Relaxed structures: P-4m2 InGaSb2(112) [zincblende (110)] on I4/mmm Th2N2Te(103)

2 cells of InGaSb2(112) on 3 of Th2N2Te(103), with [02-1] along [3-3-1]; the film is strained by +0.1% and −2.2% in the plane and +1.0% along its normal. The learned potential PET-MAD placed the film on the substrate, for up to three pairs of terminations. DFT then relaxed up to 6 Å on each side of the interface, with the rest of the substrate held and the rest of the film rigid, and the same atoms of each slab alone.

The interface (20 Ga, 20 In, 42 N, 40 Sb, 21 Te and 42 Th atoms), relaxed in r2SCAN+rVV10:
185
Lattice="-6.1443 -8.9757 0 6.1443 -8.9757 0 0 0 56" pbc="T T F"
N -2.051 -13.966 6.91
N 2.045 -13.966 6.91
N -0.003 -4.99 6.91
Th -0.006 -13.211 7.601
Th -2.054 -4.236 7.601
Th 2.042 -4.236 7.601
Te -2.043 -10.11 7.662
Te 2.053 -10.11 7.662
Th -4.105 -7.243 7.653
Th -0.009 -7.243 7.653
Th 4.087 -7.243 7.653
Te 0.005 -1.134 7.662
N -0.003 -15.368 8.37
N -2.052 -6.393 8.37
N 2.045 -6.393 8.37
N -4.096 -7.728 9.863
N 0 -7.728 9.863
N 4.096 -7.728 9.863
Th -4.101 -9.995 10.549
Th -0.005 -9.995 10.549
Th 4.092 -9.995 10.549
Te -2.038 -12.939 10.558
Te 2.058 -12.939 10.558
Te 0.01 -3.963 10.558
Th -0.006 -15.912 10.673
Th -2.054 -6.936 10.673
Th 2.042 -6.936 10.673
N -2.049 -9.129 11.347
N 2.047 -9.129 11.347
N -0.001 -0.153 11.347
N -4.096 -10.522 12.816
N 0 -10.522 12.816
N 4.096 -10.522 12.816
Th 0 -12.755 13.528
Th -2.048 -3.78 13.528
Th 2.048 -3.78 13.528
Th -2.048 -9.691 13.596
Th 2.048 -9.691 13.596
Te -4.096 -6.735 13.562
Te 0 -6.735 13.562
Te 4.096 -6.735 13.562
Th 0 -0.715 13.596
N -2.048 -11.924 14.309
N 2.048 -11.924 14.309
N 0 -2.948 14.309
N 0 -13.326 15.802
N -2.048 -4.35 15.802
N 2.048 -4.35 15.802
Th 0 -15.559 16.514
Te -4.096 -9.539 16.548
Te 0 -9.539 16.548
Te 4.096 -9.539 16.548
Th -2.048 -6.584 16.514
Th 2.048 -6.584 16.514
Th -2.048 -12.495 16.582
Th 2.048 -12.495 16.582
Th 0 -3.519 16.582
N -2.048 -14.728 17.295
N 2.048 -14.728 17.295
N 0 -5.752 17.295
N 0 -16.13 18.788
N -2.048 -7.154 18.788
N 2.048 -7.154 18.788
Te 0 -12.343 19.534
Th -2.048 -9.388 19.5
Th 2.048 -9.388 19.5
Te -2.048 -3.368 19.534
Te 2.048 -3.368 19.534
Th 0 -0.412 19.5
Th -4.096 -6.323 19.568
Th 0 -6.323 19.568
Th 4.096 -6.323 19.568
N -4.096 -8.556 20.281
N 0 -8.556 20.281
N 4.096 -8.556 20.281
N 2.043 -9.996 21.737
N -2.043 -9.969 21.76
N 0.004 -0.964 21.779
Th 0.003 -3.197 22.417
Th -2.031 -12.185 22.488
Th 2.023 -12.204 22.491
Te -2.058 -6.137 22.531
Te 2.068 -6.125 22.464
Th -4.075 -9.12 22.552
Th 0.017 -9.129 22.56
Th 4.064 -9.129 22.555
Te 0.028 -15.208 22.705
N -4.08 -11.357 23.226
N 4.069 -11.377 23.208
N 0.01 -11.376 23.295
N -0.03 -3.756 24.673
N -2.003 -12.755 24.778
N 2.017 -12.804 24.835
Te 2.03 -8.932 25.276
Th 0.032 -5.953 25.318
Te -1.945 -8.892 25.358
Th -4.104 -11.905 25.491
Th 4.106 -11.863 25.463
Th 3.979 -5.967 25.502
Th -0.016 -11.843 25.587
Th 2.01 -14.905 25.682
Te 0.007 -0.084 25.742
N 1.979 -5.161 25.975
N -1.925 -5.156 26.3
N -0.024 -14.109 26.53
Sb -2.402 -11.842 28.344
Ga -1.912 -4.935 28.289
Ga -0.78 -14.068 28.367
Sb 3.057 -11.51 28.43
In 4.874 -9.287 28.47
In -1.538 -9.214 28.546
Sb 3.394 -6.951 28.473
Sb -3.341 -7.113 28.63
Sb 0.227 -4.915 30.24
In -4.174 -11.691 30.561
Sb 0.432 -13.905 30.703
Sb 0.33 -9.108 30.684
Ga 1.906 -6.955 30.659
Sb -5.78 -9.369 30.763
In 1.797 -11.476 30.879
Ga -4.347 -7.157 30.995
Sb 3.411 -7.143 32.845
In -1.066 -4.791 32.775
In -1.234 -13.776 32.938
Ga -1.177 -9.31 32.899
Ga 4.946 -9.336 32.916
Sb -2.633 -7.117 32.949
Sb -2.764 -11.461 32.982
Sb 3.451 -11.495 33.075
Sb -5.811 -9.377 35.1
Sb 0.333 -9.377 35.1
Ga -4.265 -11.54 35.178
Ga 1.879 -11.54 35.178
In -4.266 -7.053 35.179
In 1.878 -7.053 35.179
Sb 0.334 -13.704 35.256
Sb 0.334 -4.729 35.256
Ga -1.193 -13.748 37.441
Sb -2.739 -11.585 37.363
Sb 3.406 -11.585 37.363
In -1.194 -9.261 37.442
In 4.95 -9.261 37.442
Ga -1.193 -4.772 37.441
Sb -2.739 -6.936 37.519
Sb 3.406 -6.936 37.519
Sb 0.333 -13.792 39.626
Sb 0.333 -4.816 39.626
In -4.266 -11.468 39.705
In 1.878 -11.468 39.705
Ga -4.265 -6.98 39.703
Ga 1.879 -6.98 39.703
Sb -5.811 -9.144 39.782
Sb 0.334 -9.144 39.782
Sb -2.739 -7.024 41.889
Sb 3.406 -7.024 41.889
In -1.194 -13.676 41.968
Sb -2.739 -11.351 42.045
Sb 3.406 -11.351 42.045
Ga -1.193 -9.187 41.966
Ga 4.951 -9.187 41.966
In -1.194 -4.7 41.968
Ga -4.265 -11.395 44.229
Ga 1.879 -11.395 44.229
Sb -5.811 -9.232 44.152
Sb 0.334 -9.232 44.152
In -4.266 -6.908 44.23
In 1.878 -6.908 44.23
Sb 0.334 -13.559 44.308
Sb 0.334 -4.583 44.308
Sb -2.699 -11.457 46.379
Sb 3.445 -11.457 46.379
Ga -1.154 -13.618 46.544
Sb -2.687 -6.817 46.532
Sb 3.458 -6.817 46.532
Ga -1.154 -4.642 46.544
In -1.105 -9.143 46.597
In 5.04 -9.143 46.597
Ga 1.434 -15.831 48.2
Ga 1.434 -6.855 48.2
In 1.412 -11.401 48.267
In 1.412 -2.425 48.267
Sb 0.025 -13.737 48.946
Sb 0.025 -4.761 48.946
Sb -5.908 -9.008 49.115
Sb 0.236 -9.008 49.115

The strained slab of P-4m2 InGaSb2(112) [zincblende (110)] alone (20 Ga, 20 In and 40 Sb atoms), relaxed in r2SCAN+rVV10:
80
Lattice="-6.1443 -8.9757 0 6.1443 -8.9757 0 0 0 34.56" pbc="T T F"
Sb -2.843 -11.699 6.728
Sb 3.301 -11.699 6.727
Sb -3.096 -6.962 6.913
Sb 3.049 -6.961 6.913
In -1.682 -9.291 7.569
In 4.462 -9.291 7.569
Ga -1.653 -13.856 7.667
Ga -1.653 -4.88 7.667
In -4.223 -11.554 9.208
In 1.922 -11.555 9.208
Sb 0.362 -13.893 9.349
Ga -4.243 -7.094 9.323
Ga 1.902 -7.094 9.323
Sb 0.361 -4.917 9.349
Sb -5.808 -9.242 9.483
Sb 0.337 -9.242 9.483
Sb -2.74 -7.138 11.538
Sb 3.404 -7.138 11.538
In -1.222 -13.765 11.658
Sb -2.794 -11.459 11.659
Sb 3.351 -11.459 11.659
Ga -1.211 -9.319 11.657
Ga 4.933 -9.319 11.657
In -1.222 -4.789 11.658
Sb -5.813 -9.367 13.81
Sb 0.332 -9.367 13.81
Ga -4.267 -11.53 13.888
Ga 1.877 -11.53 13.888
In -4.268 -7.043 13.889
In 1.876 -7.043 13.889
Sb 0.332 -13.694 13.967
Sb 0.332 -4.718 13.967
Sb -2.74 -11.574 16.073
Sb 3.404 -11.574 16.073
Ga -1.195 -13.737 16.151
In -1.196 -9.25 16.152
In 4.948 -9.25 16.152
Sb -2.74 -6.926 16.23
Sb 3.404 -6.926 16.23
Ga -1.195 -4.762 16.151
Sb 0.332 -13.782 18.336
Sb 0.332 -4.806 18.336
In -4.268 -11.458 18.415
In 1.876 -11.458 18.415
Ga -4.267 -6.969 18.414
Ga 1.877 -6.969 18.414
Sb -5.812 -9.133 18.492
Sb 0.332 -9.133 18.492
Sb -2.74 -7.014 20.599
Sb 3.404 -7.014 20.599
In -1.196 -13.666 20.678
Ga -1.195 -9.177 20.677
Ga 4.949 -9.177 20.677
In -1.196 -4.69 20.678
Sb -2.74 -11.341 20.755
Sb 3.404 -11.341 20.755
Ga -4.267 -11.384 22.939
Ga 1.877 -11.384 22.939
Sb -5.813 -9.221 22.862
Sb 0.332 -9.221 22.862
In -4.268 -6.898 22.941
In 1.876 -6.897 22.941
Sb 0.332 -13.549 23.018
Sb 0.332 -4.573 23.018
Sb -2.701 -11.447 25.089
Sb 3.443 -11.447 25.089
Sb -2.689 -6.806 25.243
Sb 3.456 -6.806 25.243
Ga -1.156 -13.608 25.255
In -1.106 -9.132 25.308
In 5.038 -9.132 25.308
Ga -1.156 -4.632 25.255
Ga 1.432 -15.82 26.91
Ga 1.432 -6.845 26.91
In 1.41 -11.391 26.978
In 1.41 -2.415 26.978
Sb 0.023 -13.727 27.656
Sb 0.023 -4.751 27.656
Sb -5.91 -8.998 27.825
Sb 0.234 -8.998 27.825
